Relaxed structures from a DFT study of Si(nPr)(OMe)3 adsorbed on W(110), with half a layer of O in threefold hollows (2×1)

They can include metastable forms and reference structures, such as a clean host or a free molecule. Learned potentials proposed many of the starting structures, and made any amorphous part.

A slab (C6H16O15SiW96), relaxed in r2SCAN+rVV10 with the first 48 atoms held:
134
Lattice="13.7798 0 0 -3.9889 12.308 0 0 0 32" pbc="T T F"
W 4.714 0.513 5
W 11.604 0.513 5
W 0.363 1.538 5
W 7.253 1.538 5
W 2.901 2.564 5
W 9.791 2.564 5
W 5.439 3.59 5
W 12.329 3.59 5
W 1.088 4.615 5
W 7.978 4.615 5
W 3.626 5.641 5
W 10.516 5.641 5
W -0.725 6.667 5
W 6.165 6.667 5
W 1.813 7.692 5
W 8.703 7.692 5
W -2.538 8.718 5
W 4.351 8.718 5
W 0 9.744 5
W 6.89 9.744 5
W 2.538 10.77 5
W 9.428 10.77 5
W -1.813 11.795 5
W 5.077 11.795 5
W 0 0 7.235
W 6.89 0 7.235
W 2.538 1.026 7.235
W 9.428 1.026 7.235
W 5.077 2.051 7.235
W 11.967 2.051 7.235
W 0.725 3.077 7.235
W 7.615 3.077 7.235
W 3.264 4.103 7.235
W 10.154 4.103 7.235
W -1.088 5.128 7.235
W 5.802 5.128 7.235
W 1.45 6.154 7.235
W 8.34 6.154 7.235
W 3.989 7.18 7.235
W 10.879 7.18 7.235
W -0.363 8.205 7.235
W 6.527 8.205 7.235
W 2.176 9.231 7.235
W 9.066 9.231 7.235
W -2.176 10.257 7.235
W 4.714 10.257 7.235
W 0.363 11.282 7.235
W 7.253 11.282 7.235
W 2.883 2.576 9.45
W 4.696 0.522 9.45
W 11.586 0.514 9.456
W 0.35 1.546 9.493
W 7.24 1.544 9.495
W 9.772 2.566 9.46
W 5.425 3.598 9.496
W 12.316 3.592 9.494
W 1.07 4.62 9.453
W 7.958 4.618 9.459
W 3.611 5.649 9.499
W 10.505 5.644 9.495
W -0.742 6.677 9.464
W 6.145 6.671 9.46
W 1.788 7.705 9.506
W 8.694 7.698 9.495
W -2.543 8.726 9.477
W 4.334 8.72 9.458
W 6.878 9.749 9.498
W -0.022 9.754 9.521
W 2.521 10.771 9.456
W 9.422 10.77 9.461
W -1.825 11.803 9.505
W 5.064 11.799 9.497
W 13.664 0.045 11.641
W 6.773 0.047 11.654
W 2.574 1.015 11.693
W 9.457 1.003 11.711
W 4.964 2.102 11.651
W 11.849 2.087 11.663
W 0.757 3.058 11.706
W 7.641 3.056 11.712
W 3.146 4.147 11.661
W 10.03 4.13 11.662
W -1.066 5.091 11.688
W 5.825 5.111 11.714
W 1.33 6.186 11.65
W 8.208 6.18 11.657
W 10.885 7.132 11.683
W 4.011 7.162 11.715
W 6.4 8.243 11.663
W 2.203 9.213 11.705
W 9.075 9.196 11.688
W -2.304 10.269 11.739
W 4.594 10.298 11.662
W 0.4 11.267 11.696
W 7.282 11.262 11.705
W -0.49 8.206 11.752
O 0.919 1.338 12.85
O 9.256 7.483 12.849
O 7.801 1.338 12.857
O -0.9 3.382 12.858
O 5.983 3.392 12.859
O 4.164 5.442 12.863
O 11.074 5.431 12.857
O 2.357 7.488 12.867
O 7.446 9.541 12.861
O 0.597 9.601 12.876
O 5.626 11.591 12.858
O -1.199 11.671 12.864
O -1.098 7.842 14.071
O -2.771 9.879 14.053
H 9.385 11.133 14.36
H -0.718 5.841 14.517
H 0.702 6.942 14.567
H -2.787 11.877 14.628
C -0.354 6.828 14.807
C -3.394 10.986 14.771
H 8.655 8.736 15.038
H 10.285 6.732 15.077
Si -2.143 8.699 15.06
H 7.86 6.409 15.331
H -0.445 11.052 15.275
H 0.666 9.719 15.632
C 10.346 7.585 15.764
H -3.468 10.748 15.833
H -0.497 6.97 15.881
C 8.939 8.18 15.935
C -0.19 10.284 16.009
C 7.897 7.097 16.18
O -1.3 9.407 16.248
H 6.901 7.526 16.306
H 10.706 7.187 16.719
H 8.936 8.894 16.765
H 0.067 10.751 16.958
H 8.132 6.513 17.073

A slab (C6H16O15SiW96), relaxed in r2SCAN+rVV10 with the first 48 atoms held:
134
Lattice="13.7798 0 0 -3.9889 12.308 0 0 0 32" pbc="T T F"
W 4.714 0.513 5
W 11.604 0.513 5
W 0.363 1.538 5
W 7.253 1.538 5
W 2.901 2.564 5
W 9.791 2.564 5
W 5.439 3.59 5
W 12.329 3.59 5
W 1.088 4.615 5
W 7.978 4.615 5
W 3.626 5.641 5
W 10.516 5.641 5
W -0.725 6.667 5
W 6.165 6.667 5
W 1.813 7.692 5
W 8.703 7.692 5
W -2.538 8.718 5
W 4.351 8.718 5
W 0 9.744 5
W 6.89 9.744 5
W 2.538 10.77 5
W 9.428 10.77 5
W -1.813 11.795 5
W 5.077 11.795 5
W 0 0 7.235
W 6.89 0 7.235
W 2.538 1.026 7.235
W 9.428 1.026 7.235
W 5.077 2.051 7.235
W 11.967 2.051 7.235
W 0.725 3.077 7.235
W 7.615 3.077 7.235
W 3.264 4.103 7.235
W 10.154 4.103 7.235
W -1.088 5.128 7.235
W 5.802 5.128 7.235
W 1.45 6.154 7.235
W 8.34 6.154 7.235
W 3.989 7.18 7.235
W 10.879 7.18 7.235
W -0.363 8.205 7.235
W 6.527 8.205 7.235
W 2.176 9.231 7.235
W 9.066 9.231 7.235
W -2.176 10.257 7.235
W 4.714 10.257 7.235
W 0.363 11.282 7.235
W 7.253 11.282 7.235
W 4.697 0.523 9.449
W 2.884 2.577 9.448
W 11.586 0.514 9.456
W 0.35 1.545 9.494
W 7.24 1.544 9.495
W 9.772 2.566 9.459
W 5.426 3.599 9.496
W 12.316 3.592 9.494
W 1.07 4.619 9.452
W 7.958 4.619 9.459
W 3.61 5.65 9.499
W 10.505 5.645 9.497
W -0.743 6.676 9.464
W 6.145 6.671 9.46
W 1.788 7.705 9.506
W 8.695 7.698 9.497
W -2.543 8.726 9.48
W 4.333 8.72 9.458
W 6.877 9.749 9.498
W -0.022 9.754 9.518
W 2.521 10.771 9.455
W 9.422 10.77 9.463
W -1.826 11.803 9.504
W 5.063 11.799 9.498
W 13.665 0.042 11.643
W 4.965 2.104 11.65
W 1.333 6.183 11.649
W 6.772 0.047 11.654
W 2.574 1.021 11.688
W 9.456 1.003 11.711
W 11.849 2.085 11.663
W 0.755 3.058 11.705
W 7.641 3.057 11.712
W 3.146 4.147 11.66
W 10.03 4.129 11.662
W -1.068 5.09 11.686
W 5.825 5.112 11.714
W 8.209 6.183 11.659
W 10.887 7.136 11.698
W 4.01 7.163 11.715
W -0.49 8.197 11.743
W 6.399 8.244 11.662
W 2.202 9.213 11.705
W 9.075 9.194 11.69
W -2.305 10.264 11.747
W 4.592 10.298 11.663
W 0.4 11.271 11.691
W 7.281 11.262 11.705
O 0.919 1.337 12.85
O 7.8 1.339 12.858
O -0.9 3.382 12.858
O 5.982 3.393 12.858
O 4.164 5.442 12.862
O 11.07 5.427 12.858
O 2.354 7.488 12.866
O 9.251 7.486 12.855
O 7.446 9.542 12.861
O 0.589 9.604 12.871
O 5.625 11.592 12.857
O -1.201 11.684 12.852
O -1.063 7.781 14.08
O -2.625 9.866 14.093
H -0.664 5.773 14.408
H 9.305 10.728 14.448
H 0.733 6.876 14.634
H -3.077 11.844 14.571
C -0.337 6.739 14.791
C -3.447 10.845 14.793
Si -1.629 8.982 15.102
H -0.721 11.874 15.162
H 10.368 6.65 15.305
H 0.634 9.719 15.294
H 9.305 8.053 15.498
H 1.675 11.917 15.833
H -0.574 6.788 15.857
C -0.251 9.903 15.914
H -3.407 10.659 15.869
C 10.099 7.472 15.973
C -0.413 11.419 16.106
O -2.544 8.298 16.254
C 0.884 12.067 16.573
H 4.75 0.834 16.715
H -1.209 11.62 16.83
H 9.743 7.073 16.92
H -0.061 9.423 16.882
H 1.226 11.637 17.517

A slab (C6H16O15SiW96), relaxed in r2SCAN+rVV10 with the first 48 atoms held:
134
Lattice="13.7798 0 0 -3.9889 12.308 0 0 0 32" pbc="T T F"
W 4.714 0.513 5
W 11.604 0.513 5
W 0.363 1.538 5
W 7.253 1.538 5
W 2.901 2.564 5
W 9.791 2.564 5
W 5.439 3.59 5
W 12.329 3.59 5
W 1.088 4.615 5
W 7.978 4.615 5
W 3.626 5.641 5
W 10.516 5.641 5
W -0.725 6.667 5
W 6.165 6.667 5
W 1.813 7.692 5
W 8.703 7.692 5
W -2.538 8.718 5
W 4.351 8.718 5
W 0 9.744 5
W 6.89 9.744 5
W 2.538 10.77 5
W 9.428 10.77 5
W -1.813 11.795 5
W 5.077 11.795 5
W 0 0 7.235
W 6.89 0 7.235
W 2.538 1.026 7.235
W 9.428 1.026 7.235
W 5.077 2.051 7.235
W 11.967 2.051 7.235
W 0.725 3.077 7.235
W 7.615 3.077 7.235
W 3.264 4.103 7.235
W 10.154 4.103 7.235
W -1.088 5.128 7.235
W 5.802 5.128 7.235
W 1.45 6.154 7.235
W 8.34 6.154 7.235
W 3.989 7.18 7.235
W 10.879 7.18 7.235
W -0.363 8.205 7.235
W 6.527 8.205 7.235
W 2.176 9.231 7.235
W 9.066 9.231 7.235
W -2.176 10.257 7.235
W 4.714 10.257 7.235
W 0.363 11.282 7.235
W 7.253 11.282 7.235
W 11.587 0.523 9.449
W 9.773 2.576 9.449
W 4.696 0.514 9.456
W 0.35 1.544 9.495
W 7.24 1.545 9.494
W 2.882 2.566 9.459
W 5.426 3.592 9.494
W 12.315 3.598 9.496
W 1.068 4.619 9.459
W 7.96 4.619 9.453
W 3.615 5.645 9.497
W 10.501 5.649 9.499
W -0.745 6.671 9.46
W 6.147 6.677 9.464
W 1.805 7.698 9.497
W 8.678 7.704 9.506
W -2.556 8.72 9.458
W 4.347 8.726 9.478
W -0.012 9.749 9.498
W 6.868 9.754 9.518
W 2.532 10.77 9.462
W 9.411 10.771 9.455
W -1.826 11.799 9.497
W 5.064 11.804 9.504
W 6.775 0.044 11.643
W 8.222 6.184 11.65
W 13.663 0.047 11.654
W 2.567 1.003 11.711
W 9.464 1.016 11.692
W 4.959 2.087 11.663
W 11.855 2.102 11.65
W 0.752 3.057 11.711
W 7.646 3.057 11.706
W 3.14 4.13 11.662
W 10.036 4.146 11.661
W -1.065 5.112 11.714
W 5.823 5.091 11.687
W 1.319 6.182 11.659
W 3.996 7.135 11.695
W 10.901 7.162 11.715
W -0.49 8.243 11.662
W 6.401 8.202 11.744
W 2.185 9.194 11.69
W 9.093 9.212 11.705
W -2.297 10.298 11.662
W 4.585 10.268 11.738
W 0.391 11.262 11.704
W 7.29 11.268 11.692
O 0.911 1.339 12.857
O 7.808 1.336 12.851
O -0.907 3.392 12.858
O 5.991 3.383 12.858
O 4.182 5.428 12.859
O 11.054 5.441 12.862
O 2.362 7.484 12.854
O 9.246 7.487 12.866
O 0.555 9.542 12.861
O 7.487 9.601 12.874
O -1.265 11.592 12.857
O 5.695 11.677 12.863
O 5.813 7.824 14.066
O 4.169 9.867 14.056
H 2.483 11.038 14.301
H 6.196 5.821 14.439
H 7.608 6.915 14.61
H 4.026 11.852 14.698
C 6.541 6.792 14.793
C 3.461 10.923 14.77
Si 5.218 9.031 15.06
H 6.758 10.87 15.082
H 3.556 6.63 15.337
H 2.427 7.982 15.515
C 6.53 10.083 15.81
H 3.325 10.628 15.813
H 6.326 6.874 15.861
H 7.445 9.479 15.866
C 3.253 7.451 15.992
O 4.349 8.342 16.243
H 11.597 0.045 17.002
H 2.929 7.054 16.952
H 5.325 11.315 17.123
C 6.224 10.694 17.183
C 7.386 11.537 17.693
H 8.291 10.933 17.789
H 5.994 9.898 17.897
H 7.166 11.972 18.669

A slab (C6H16O15SiW96), relaxed in r2SCAN+rVV10 with the first 48 atoms held:
134
Lattice="13.7798 0 0 -3.9889 12.308 0 0 0 32" pbc="T T F"
W 4.714 0.513 5
W 11.604 0.513 5
W 0.363 1.538 5
W 7.253 1.538 5
W 2.901 2.564 5
W 9.791 2.564 5
W 5.439 3.59 5
W 12.329 3.59 5
W 1.088 4.615 5
W 7.978 4.615 5
W 3.626 5.641 5
W 10.516 5.641 5
W -0.725 6.667 5
W 6.165 6.667 5
W 1.813 7.692 5
W 8.703 7.692 5
W -2.538 8.718 5
W 4.351 8.718 5
W 0 9.744 5
W 6.89 9.744 5
W 2.538 10.77 5
W 9.428 10.77 5
W -1.813 11.795 5
W 5.077 11.795 5
W 0 0 7.235
W 6.89 0 7.235
W 2.538 1.026 7.235
W 9.428 1.026 7.235
W 5.077 2.051 7.235
W 11.967 2.051 7.235
W 0.725 3.077 7.235
W 7.615 3.077 7.235
W 3.264 4.103 7.235
W 10.154 4.103 7.235
W -1.088 5.128 7.235
W 5.802 5.128 7.235
W 1.45 6.154 7.235
W 8.34 6.154 7.235
W 3.989 7.18 7.235
W 10.879 7.18 7.235
W -0.363 8.205 7.235
W 6.527 8.205 7.235
W 2.176 9.231 7.235
W 9.066 9.231 7.235
W -2.176 10.257 7.235
W 4.714 10.257 7.235
W 0.363 11.282 7.235
W 7.253 11.282 7.235
W 4.697 0.518 9.457
W 11.585 0.515 9.458
W 0.35 1.543 9.495
W 7.239 1.545 9.498
W 2.883 2.567 9.455
W 9.773 2.566 9.458
W 5.425 3.596 9.5
W 12.319 3.596 9.5
W 1.07 4.625 9.468
W 7.96 4.619 9.459
W 10.507 5.647 9.499
W 3.605 5.651 9.505
W -0.734 6.668 9.468
W 6.147 6.668 9.458
W 1.799 7.696 9.515
W 8.69 7.697 9.499
W -2.557 8.721 9.454
W 4.334 8.721 9.457
W 6.877 9.749 9.498
W -0.013 9.751 9.495
W 2.521 10.776 9.453
W 9.411 10.772 9.459
W -1.827 11.801 9.498
W 5.064 11.801 9.497
W 3.145 4.139 11.646
W -0.483 8.255 11.644
W 6.776 0.045 11.657
W 13.661 0.039 11.661
W 2.57 1.007 11.709
W 9.456 1.006 11.712
W 4.96 2.093 11.665
W 11.845 2.081 11.66
W 0.748 3.048 11.693
W 7.642 3.06 11.713
W 10.029 4.136 11.658
W -1.067 5.098 11.714
W 5.831 5.111 11.712
W 1.325 6.174 11.748
W 8.222 6.194 11.663
W 4.019 7.163 11.706
W 10.905 7.16 11.699
W 6.409 8.246 11.659
W 2.214 9.216 11.703
W 9.096 9.211 11.709
W -2.29 10.299 11.658
W 4.601 10.302 11.658
W 0.396 11.271 11.704
W 7.282 11.261 11.712
O 0.575 9.566 12.848
O 0.913 1.336 12.855
O 7.795 1.341 12.856
O -0.902 3.379 12.854
O 5.98 3.391 12.859
O 4.18 5.444 12.856
O 11.06 5.433 12.854
O 2.39 7.536 12.87
O 9.254 7.492 12.857
O 7.44 9.542 12.855
O -1.264 11.595 12.853
O 5.624 11.597 12.857
O 0.729 5.652 14.31
H -0.773 8.405 14.267
H 1.26 3.639 14.388
H -2.027 7.172 14.431
H 2.618 4.803 14.531
C 1.586 4.593 14.811
H -2.453 10.227 14.908
C -1.238 7.707 14.972
H 10.069 8.991 15.064
H 12.383 3.876 15.31
H 1.525 8.895 15.415
H 2.856 7.725 15.482
Si -0.001 6.482 15.589
C -2.91 9.51 15.597
H 11.175 5.098 15.759
H 1.517 4.522 15.898
C 12.037 4.527 16.119
C 2.036 8.166 16.054
C -1.871 8.521 16.112
H 10.418 10.078 16.413
O 1.147 7.154 16.516
O -0.701 5.39 16.568
H -1.087 9.054 16.658
H -2.332 7.838 16.832
H 2.438 8.68 16.926
H 11.727 3.915 16.965

A slab (C6H16O15SiW96), relaxed in rev-vdW-DF2 with the first 48 atoms held:
134
Lattice="13.8253 0 0 -4.0021 12.3486 0 0 0 32.1056" pbc="T T F"
W 4.73 0.515 5.017
W 11.642 0.515 5.017
W 0.364 1.543 5.017
W 7.277 1.543 5.017
W 2.911 2.573 5.017
W 9.823 2.573 5.017
W 5.457 3.602 5.017
W 12.37 3.602 5.017
W 1.092 4.63 5.017
W 8.004 4.63 5.017
W 3.638 5.66 5.017
W 10.551 5.66 5.017
W -0.727 6.689 5.017
W 6.185 6.689 5.017
W 1.819 7.717 5.017
W 8.732 7.717 5.017
W -2.546 8.747 5.017
W 4.365 8.747 5.017
W 0 9.776 5.017
W 6.913 9.776 5.017
W 2.546 10.806 5.017
W 9.459 10.806 5.017
W -1.819 11.834 5.017
W 5.094 11.834 5.017
W 0 0 7.259
W 6.913 0 7.259
W 2.546 1.029 7.259
W 9.459 1.029 7.259
W 5.094 2.058 7.259
W 12.007 2.058 7.259
W 0.727 3.087 7.259
W 7.64 3.087 7.259
W 3.275 4.117 7.259
W 10.188 4.117 7.259
W -1.092 5.145 7.259
W 5.821 5.145 7.259
W 1.455 6.174 7.259
W 8.367 6.174 7.259
W 4.002 7.204 7.259
W 10.915 7.204 7.259
W -0.364 8.232 7.259
W 6.548 8.232 7.259
W 2.183 9.262 7.259
W 9.096 9.262 7.259
W -2.183 10.291 7.259
W 4.73 10.291 7.259
W 0.364 11.319 7.259
W 7.277 11.319 7.259
W 4.709 0.525 9.479
W 11.623 0.516 9.485
W 7.263 1.548 9.525
W 0.35 1.55 9.522
W 2.891 2.585 9.479
W 9.803 2.575 9.488
W 5.442 3.609 9.526
W 12.355 3.604 9.524
W 1.072 4.636 9.482
W 7.982 4.634 9.488
W 3.621 5.668 9.529
W 10.539 5.662 9.524
W -0.746 6.701 9.495
W 6.164 6.693 9.489
W 1.793 7.73 9.536
W 8.722 7.722 9.524
W 4.346 8.749 9.487
W -2.552 8.756 9.507
W 6.9 9.781 9.528
W 2.527 10.807 9.485
W 9.452 10.806 9.492
W -1.833 11.84 9.536
W 5.079 11.837 9.527
W -0.024 9.785 9.551
W 13.703 0.049 11.678
W 6.788 0.052 11.69
W 2.575 1.022 11.726
W 9.482 1.008 11.744
W 4.973 2.114 11.688
W 11.881 2.099 11.701
W 0.751 3.07 11.738
W 7.659 3.068 11.744
W 10.056 4.147 11.699
W 3.148 4.165 11.699
W -1.077 5.111 11.723
W 5.836 5.129 11.746
W 1.328 6.211 11.687
W 8.227 6.204 11.694
W 4.018 7.187 11.748
W 10.912 7.155 11.717
W 6.413 8.274 11.7
W 2.204 9.245 11.737
W 9.097 9.225 11.72
W 4.603 10.336 11.699
W 0.394 11.309 11.728
W 7.3 11.301 11.739
W -0.501 8.237 11.792
W -2.317 10.303 11.78
O 0.921 1.348 12.895
O 7.827 1.347 12.902
O -0.903 3.399 12.903
O 6.003 3.408 12.903
O 4.177 5.464 12.908
O 11.107 5.452 12.903
O 2.366 7.519 12.911
O 9.282 7.509 12.894
O 0.601 9.643 12.918
O 7.469 9.576 12.906
O 5.645 11.634 12.902
O -1.207 11.715 12.907
O -1.072 7.877 14.14
O -2.785 9.912 14.116
H 9.397 11.162 14.411
H -0.653 5.869 14.579
H 0.756 7.004 14.635
H -2.817 11.924 14.691
C -3.421 11.021 14.832
C -0.306 6.869 14.876
H 10.341 6.747 15.142
Si -2.135 8.732 15.133
H 8.671 8.712 15.156
H -0.487 11.182 15.434
H 7.918 6.364 15.534
H 0.655 9.829 15.658
C 10.408 7.596 15.846
H 10.325 10.784 15.902
H -0.452 7.003 15.959
C 8.997 8.175 16.06
C -0.197 10.361 16.108
O -1.298 9.459 16.33
C 7.979 7.08 16.37
H 6.974 7.5 16.524
H 10.797 7.185 16.794
H 9.015 8.911 16.882
H 0.094 10.768 17.084
H 8.256 6.517 17.274

A slab (C6H16O15SiW96), relaxed in vdW-DF2 with the first 48 atoms held:
134
Lattice="14.1464 0 0 -4.095 12.6354 0 0 0 32.8512" pbc="T T F"
W 4.839 0.527 5.133
W 11.913 0.527 5.133
W 0.373 1.579 5.133
W 7.446 1.579 5.133
W 2.978 2.632 5.133
W 10.051 2.632 5.133
W 5.584 3.686 5.133
W 12.657 3.686 5.133
W 1.117 4.738 5.133
W 8.19 4.738 5.133
W 3.722 5.791 5.133
W 10.796 5.791 5.133
W -0.744 6.844 5.133
W 6.329 6.844 5.133
W 1.861 7.897 5.133
W 8.934 7.897 5.133
W -2.606 8.95 5.133
W 4.467 8.95 5.133
W 0 10.003 5.133
W 7.073 10.003 5.133
W 2.605 11.056 5.133
W 9.679 11.056 5.133
W -1.861 12.109 5.133
W 5.212 12.109 5.133
W 0 0 7.427
W 7.073 0 7.427
W 2.606 1.053 7.427
W 9.679 1.053 7.427
W 5.212 2.106 7.427
W 12.285 2.106 7.427
W 0.744 3.159 7.427
W 7.818 3.159 7.427
W 3.351 4.212 7.427
W 10.424 4.212 7.427
W -1.117 5.264 7.427
W 5.956 5.264 7.427
W 1.489 6.318 7.427
W 8.562 6.318 7.427
W 4.095 7.371 7.427
W 11.168 7.371 7.427
W -0.373 8.423 7.427
W 6.701 8.423 7.427
W 2.234 9.476 7.427
W 9.307 9.476 7.427
W -2.234 10.53 7.427
W 4.839 10.53 7.427
W 0.373 11.582 7.427
W 7.446 11.582 7.427
W 4.82 0.534 9.702
W 11.892 0.529 9.707
W 0.361 1.587 9.748
W 2.958 2.643 9.701
W 10.031 2.635 9.71
W 1.097 4.743 9.704
W 8.168 4.742 9.71
W 10.786 5.796 9.749
W 6.308 6.849 9.712
W -0.763 6.856 9.714
W -2.615 8.96 9.725
W 4.448 8.952 9.71
W 2.587 11.058 9.708
W 9.669 11.058 9.712
W 7.434 1.585 9.751
W 5.571 3.694 9.751
W 12.645 3.689 9.75
W 3.708 5.8 9.754
W 1.84 7.909 9.76
W 8.926 7.903 9.751
W -0.02 10.01 9.776
W 7.062 10.008 9.754
W -1.874 12.114 9.763
W 5.199 12.113 9.753
W 14.011 0.047 11.95
W 6.939 0.048 11.965
W 2.656 1.044 12.007
W 9.724 1.03 12.023
W 12.15 2.142 11.974
W 5.081 2.157 11.962
W 0.789 3.139 12.017
W 7.859 3.138 12.023
W 10.282 4.24 11.973
W 3.213 4.256 11.972
W -1.08 5.231 12.002
W 5.993 5.245 12.025
W 8.413 6.344 11.969
W 1.351 6.35 11.959
W 11.19 7.325 11.997
W 4.132 7.352 12.027
W -0.521 8.434 12.04
W 6.555 8.461 11.975
W 9.332 9.439 12.001
W 2.279 9.458 12.018
W -2.38 10.541 12.042
W 4.703 10.569 11.975
W 0.425 11.57 12.011
W 7.49 11.561 12.017
O 0.948 1.367 13.175
O 8.017 1.368 13.181
O -0.918 3.47 13.182
O 6.15 3.476 13.183
O 4.283 5.58 13.187
O 11.371 5.57 13.181
O 2.422 7.681 13.189
O 9.506 7.674 13.175
O 0.61 9.843 13.192
O 7.652 9.789 13.185
O 5.783 11.895 13.182
O -1.239 11.969 13.18
O -1.142 8.056 14.644
O -2.822 10.128 14.609
H 9.675 11.385 14.921
H -0.739 6.031 15.047
H 0.685 7.123 15.042
H -2.871 12.176 15.054
C -0.356 7.008 15.338
C -3.451 11.289 15.291
H 8.882 8.934 15.547
H 10.516 6.95 15.582
Si -2.22 8.914 15.623
H 0.44 10.095 15.946
H 8.043 6.615 15.95
C 10.585 7.787 16.288
H -0.608 11.479 16.331
H -0.438 7.13 16.419
H -3.467 11.13 16.369
C 9.171 8.409 16.461
C -0.259 10.503 16.678
C 8.104 7.34 16.768
H 7.117 7.794 16.888
O -1.395 9.602 16.873
H 10.924 7.364 17.241
H 9.189 9.151 17.267
H 0.23 10.611 17.644
H 8.34 6.794 17.685
